Relaxed structures: R-3m Bi2Te2Se(0001) on P-4m2 Si3Ge(112) [diamond structure (110)]

8 cells of Bi2Te2Se(0001) on 3 of Si3Ge(112), with [10-10] along [11-1]; the film is strained by +4.0% and −4.7% in the plane and +1.3% along its normal. The learned potential PET-MAD placed the film on the substrate, for up to three pairs of terminations. DFT then relaxed up to 6 Å on each side of the interface, with the rest of the substrate held and the rest of the film rigid, and the same atoms of each slab alone.

The interface (48 Bi, 36 Ge, 12 H, 24 Se, 108 Si and 48 Te atoms), relaxed in r2SCAN+rVV10:
276
Lattice="0 7.7543 0 -16.4109 0 0 0 0 67.2" pbc="T T F"
H -12.831 1.839 7.008
H -7.36 1.839 7.008
H -1.89 1.839 7.008
H -15.883 3.796 6.994
H -10.412 3.796 6.994
H -4.942 3.796 6.994
H -12.786 5.804 6.978
H -7.316 5.804 6.978
H -1.846 5.804 6.978
H -15.926 7.722 7.021
H -10.456 7.722 7.021
H -4.986 7.722 7.021
Si -13.688 1.865 8.235
Si -8.218 1.865 8.235
Si -2.747 1.865 8.235
Si -15.004 3.798 8.202
Si -9.533 3.798 8.202
Si -4.063 3.798 8.202
Ge -13.694 5.775 8.218
Ge -8.224 5.775 8.218
Ge -2.753 5.775 8.218
Si -15.058 7.719 8.237
Si -9.588 7.719 8.237
Si -4.117 7.719 8.237
Si -12.296 1.853 10.122
Si -6.826 1.853 10.122
Si -1.355 1.853 10.122
Ge -16.405 3.818 10.13
Ge -10.935 3.818 10.13
Ge -5.465 3.818 10.13
Si -10.944 7.686 10.149
Si -5.474 7.686 10.149
Si -0.004 7.686 10.149
Si -12.314 5.774 10.157
Si -6.844 5.774 10.157
Si -1.374 5.774 10.157
Ge -13.676 1.874 12.073
Ge -8.206 1.874 12.073
Ge -2.736 1.874 12.073
Si -15.045 3.836 12.097
Si -9.575 3.836 12.097
Si -4.104 3.836 12.097
Si -13.674 5.747 12.078
Si -8.204 5.747 12.078
Si -2.733 5.747 12.078
Si -15.037 7.663 12.054
Si -9.567 7.663 12.054
Si -4.096 7.663 12.054
Si -12.308 1.885 14.029
Si -6.838 1.885 14.029
Si -1.368 1.885 14.029
Si -10.941 3.805 14.01
Si -5.47 3.805 14.01
Si 0 3.805 14.01
Si -12.308 5.724 13.991
Si -6.838 5.724 13.991
Si -1.368 5.724 13.991
Ge -10.941 7.682 14.01
Ge -5.47 7.682 14.01
Ge 0 7.682 14.01
Si -13.676 1.875 15.949
Si -8.205 1.875 15.949
Si -2.735 1.875 15.949
Si -15.043 3.794 15.93
Si -9.573 3.794 15.93
Si -4.103 3.794 15.93
Ge -13.676 5.752 15.949
Ge -8.205 5.752 15.949
Ge -2.735 5.752 15.949
Si -15.043 7.71 15.968
Si -9.573 7.71 15.968
Si -4.103 7.71 15.968
Si -12.308 1.865 17.868
Si -6.838 1.865 17.868
Si -1.368 1.865 17.868
Ge -10.941 3.823 17.887
Ge -5.47 3.823 17.887
Ge 0 3.823 17.887
Si -12.308 5.781 17.907
Si -6.838 5.781 17.907
Si -1.368 5.781 17.907
Si -10.941 7.7 17.887
Si -5.47 7.7 17.887
Si 0 7.7 17.887
Ge -13.676 1.893 19.826
Ge -8.205 1.893 19.826
Ge -2.735 1.893 19.826
Si -15.043 3.851 19.845
Si -9.573 3.851 19.845
Si -4.103 3.851 19.845
Si -13.676 5.77 19.826
Si -8.205 5.77 19.826
Si -2.735 5.77 19.826
Si -15.043 7.69 19.807
Si -9.573 7.69 19.807
Si -4.103 7.69 19.807
Si -12.308 5.76 21.745
Si -6.838 5.76 21.745
Si -1.368 5.76 21.745
Si -12.308 1.922 21.784
Si -6.838 1.922 21.784
Si -1.368 1.922 21.784
Si -10.941 3.841 21.765
Si -5.47 3.841 21.765
Si 0 3.841 21.765
Ge -10.941 7.718 21.765
Ge -5.47 7.718 21.765
Ge 0 7.718 21.765
Si -13.676 1.911 23.703
Si -8.205 1.911 23.703
Si -2.735 1.911 23.703
Si -15.043 3.831 23.684
Si -9.573 3.831 23.684
Si -4.103 3.831 23.684
Ge -13.676 5.789 23.703
Ge -8.205 5.789 23.703
Ge -2.735 5.789 23.703
Si -15.043 7.746 23.722
Si -9.573 7.746 23.722
Si -4.103 7.746 23.722
Si -6.843 1.861 25.591
Ge -10.995 3.835 25.592
Ge -5.512 3.815 25.567
Si -6.808 5.824 25.632
Si -1.331 5.829 25.621
Si -12.358 1.877 25.654
Si -1.379 1.854 25.679
Ge -0.002 3.834 25.702
Si -12.318 5.812 25.708
Si -16.355 7.729 25.681
Si -10.945 7.745 25.665
Si -5.452 7.735 25.671
Si -4.101 3.826 27.443
Si -9.51 3.873 27.423
Si -2.816 5.768 27.419
Si -8.239 5.83 27.485
Si -9.541 0.039 27.575
Ge -8.104 1.975 27.583
Ge -2.757 1.839 27.692
Ge -13.643 1.893 27.686
Si -15.029 3.848 27.704
Si -13.662 5.777 27.682
Si -15.06 7.668 27.667
Si -4.198 7.655 27.695
Si -5.444 3.898 29.314
Si -1.541 5.696 29.325
Ge -11.025 0.129 29.448
Si -10.739 3.897 29.373
Si -6.966 5.679 29.442
Si -0.16 3.817 29.531
Si -12.107 5.782 29.498
Ge -5.816 0.058 29.62
Si -1.187 1.688 29.55
Si -12.335 2.109 29.721
Si -6.995 2.126 29.721
Ge -16.256 7.448 29.785
Te -3.432 4.48 30.835
Te -8.715 4.468 31.096
Te -9.841 0.838 31.927
Te -13.991 0.858 31.979
Te -1.885 0.959 31.991
Te -16.142 4.569 32.037
Te -12.354 4.948 32.086
Te -5.65 0.103 32.324
Bi -5.115 4.818 33.354
Bi -9.975 6.091 33.497
Bi -3.96 2.007 33.824
Bi -16.068 2.124 33.778
Bi -11.96 2.143 33.861
Bi -7.854 1.942 34.038
Bi -14.245 6.291 33.987
Bi -2.3 5.846 34.097
Se -12.008 7.439 35.508
Se -1.769 3.593 35.635
Se -7.931 7.484 35.623
Se -14.031 3.36 35.705
Se -9.835 3.437 35.67
Se -16.217 7.418 35.816
Se -5.904 3.515 35.922
Se -3.799 7.249 35.953
Bi -14.077 1 37.626
Bi -9.974 1 37.626
Bi -5.872 1 37.626
Bi -1.769 1 37.626
Bi -16.128 4.877 37.626
Bi -12.026 4.877 37.626
Bi -7.923 4.877 37.626
Bi -3.82 4.877 37.626
Te -16.129 2.354 39.388
Te -12.027 2.354 39.388
Te -7.924 2.354 39.388
Te -3.821 2.354 39.388
Te -14.078 6.231 39.388
Te -9.975 6.231 39.388
Te -5.872 6.231 39.388
Te -1.77 6.231 39.388
Te -14.079 3.466 42.601
Te -9.976 3.466 42.601
Te -5.873 3.466 42.601
Te -1.771 3.466 42.601
Te -16.13 7.344 42.601
Te -12.027 7.344 42.601
Te -7.925 7.344 42.601
Te -3.822 7.344 42.601
Bi -14.078 0.944 44.364
Bi -9.975 0.944 44.364
Bi -5.872 0.944 44.364
Bi -1.77 0.944 44.364
Bi -16.129 4.821 44.364
Bi -12.026 4.821 44.364
Bi -7.924 4.821 44.364
Bi -3.821 4.821 44.364
Se -16.13 2.263 46.218
Se -12.027 2.263 46.218
Se -7.924 2.263 46.218
Se -3.821 2.263 46.218
Se -14.078 6.14 46.218
Se -9.975 6.14 46.218
Se -5.873 6.14 46.218
Se -1.77 6.14 46.218
Bi -14.077 3.585 48.071
Bi -9.974 3.585 48.071
Bi -5.872 3.585 48.071
Bi -1.769 3.585 48.071
Bi -16.128 7.462 48.071
Bi -12.026 7.462 48.071
Bi -7.923 7.462 48.071
Bi -3.82 7.462 48.071
Te -14.078 1.061 49.834
Te -9.975 1.061 49.834
Te -5.872 1.061 49.834
Te -1.77 1.061 49.834
Te -16.129 4.939 49.834
Te -12.027 4.939 49.834
Te -7.924 4.939 49.834
Te -3.821 4.939 49.834
Te -16.13 2.174 53.047
Te -12.027 2.174 53.047
Te -7.925 2.174 53.047
Te -3.822 2.174 53.047
Te -14.079 6.051 53.047
Te -9.976 6.051 53.047
Te -5.873 6.051 53.047
Te -1.771 6.051 53.047
Bi -14.078 3.529 54.809
Bi -9.975 3.529 54.809
Bi -5.872 3.529 54.809
Bi -1.77 3.529 54.809
Bi -16.129 7.406 54.809
Bi -12.026 7.406 54.809
Bi -7.924 7.406 54.809
Bi -3.821 7.406 54.809
Se -14.074 1.027 56.649
Se -9.971 1.027 56.649
Se -5.868 1.027 56.649
Se -1.766 1.027 56.649
Se -16.125 4.904 56.649
Se -12.022 4.904 56.649
Se -7.92 4.904 56.649
Se -3.817 4.904 56.649
Bi -16.123 2.402 58.502
Bi -12.02 2.402 58.502
Bi -7.917 2.402 58.502
Bi -3.815 2.402 58.502
Bi -14.072 6.279 58.502
Bi -9.969 6.279 58.502
Bi -5.866 6.279 58.502
Bi -1.763 6.279 58.502
Te -14.072 3.768 60.259
Te -9.97 3.768 60.259
Te -5.867 3.768 60.259
Te -1.764 3.768 60.259
Te -16.124 7.646 60.259
Te -12.021 7.646 60.259
Te -7.918 7.646 60.259
Te -3.816 7.646 60.259

The strained slab of R-3m Bi2Te2Se(0001) alone (48 Bi, 24 Se and 48 Te atoms), relaxed in r2SCAN+rVV10:
120
Lattice="0 7.7543 0 -16.4109 0 0 0 0 43.2" pbc="T T F"
Te -14.12 0.746 7.547
Te -10.018 0.746 7.546
Te -5.915 0.746 7.547
Te -1.811 0.746 7.547
Te -16.171 4.623 7.547
Te -12.069 4.623 7.546
Te -7.967 4.623 7.546
Te -3.864 4.623 7.547
Bi -16.171 2.101 9.299
Bi -12.068 2.101 9.299
Bi -7.966 2.101 9.299
Bi -3.863 2.101 9.299
Bi -14.119 5.978 9.299
Bi -10.018 5.978 9.298
Bi -5.915 5.978 9.298
Bi -1.811 5.978 9.298
Se -14.121 3.477 11.159
Se -10.019 3.478 11.158
Se -5.916 3.477 11.158
Se -1.813 3.478 11.158
Se -16.173 7.354 11.158
Se -12.07 7.355 11.158
Se -7.968 7.355 11.158
Se -3.865 7.354 11.158
Bi -14.123 0.985 13.013
Bi -10.021 0.985 13.013
Bi -5.918 0.985 13.013
Bi -1.815 0.985 13.013
Bi -16.175 4.862 13.013
Bi -12.072 4.862 13.013
Bi -7.969 4.862 13.013
Bi -3.866 4.862 13.013
Te -16.175 2.339 14.775
Te -12.073 2.339 14.775
Te -7.97 2.339 14.775
Te -3.867 2.339 14.775
Te -14.124 6.216 14.775
Te -10.021 6.216 14.775
Te -5.919 6.216 14.775
Te -1.816 6.216 14.775
Te -14.125 3.451 17.988
Te -10.022 3.451 17.988
Te -5.919 3.451 17.988
Te -1.817 3.451 17.988
Te -16.176 7.329 17.988
Te -12.073 7.329 17.988
Te -7.971 7.329 17.988
Te -3.868 7.329 17.988
Bi -14.124 0.929 19.75
Bi -10.021 0.929 19.75
Bi -5.918 0.929 19.75
Bi -1.816 0.929 19.75
Bi -16.175 4.806 19.75
Bi -12.072 4.806 19.75
Bi -7.97 4.806 19.75
Bi -3.867 4.806 19.75
Se -16.176 2.248 21.605
Se -12.073 2.248 21.605
Se -7.97 2.248 21.605
Se -3.868 2.248 21.605
Se -14.124 6.125 21.605
Se -10.021 6.125 21.605
Se -5.919 6.125 21.605
Se -1.816 6.125 21.605
Bi -14.123 3.57 23.458
Bi -10.021 3.57 23.458
Bi -5.918 3.57 23.458
Bi -1.815 3.57 23.458
Bi -16.175 7.447 23.458
Bi -12.072 7.447 23.458
Bi -7.969 7.447 23.458
Bi -3.866 7.447 23.458
Te -14.124 1.046 25.22
Te -10.021 1.046 25.22
Te -5.919 1.046 25.22
Te -1.816 1.046 25.22
Te -16.175 4.924 25.22
Te -12.073 4.924 25.22
Te -7.97 4.924 25.22
Te -3.867 4.924 25.22
Te -16.176 2.159 28.433
Te -12.073 2.159 28.433
Te -7.971 2.159 28.433
Te -3.868 2.159 28.433
Te -14.125 6.036 28.433
Te -10.022 6.036 28.433
Te -5.919 6.036 28.433
Te -1.817 6.036 28.433
Bi -14.124 3.514 30.196
Bi -10.021 3.514 30.196
Bi -5.918 3.514 30.196
Bi -1.816 3.514 30.196
Bi -16.175 7.391 30.196
Bi -12.072 7.391 30.196
Bi -7.97 7.391 30.196
Bi -3.867 7.391 30.196
Se -14.12 1.012 32.035
Se -10.017 1.012 32.035
Se -5.914 1.012 32.035
Se -1.812 1.012 32.035
Se -16.171 4.889 32.035
Se -12.068 4.889 32.035
Se -7.966 4.889 32.035
Se -3.863 4.889 32.035
Bi -16.169 2.387 33.889
Bi -12.066 2.387 33.889
Bi -7.963 2.387 33.889
Bi -3.861 2.387 33.889
Bi -14.118 6.264 33.889
Bi -10.015 6.264 33.889
Bi -5.912 6.264 33.889
Bi -1.809 6.264 33.889
Te -14.118 3.754 35.646
Te -10.016 3.754 35.646
Te -5.913 3.754 35.646
Te -1.81 3.754 35.646
Te -16.17 7.631 35.646
Te -12.067 7.631 35.646
Te -7.964 7.631 35.646
Te -3.862 7.631 35.646
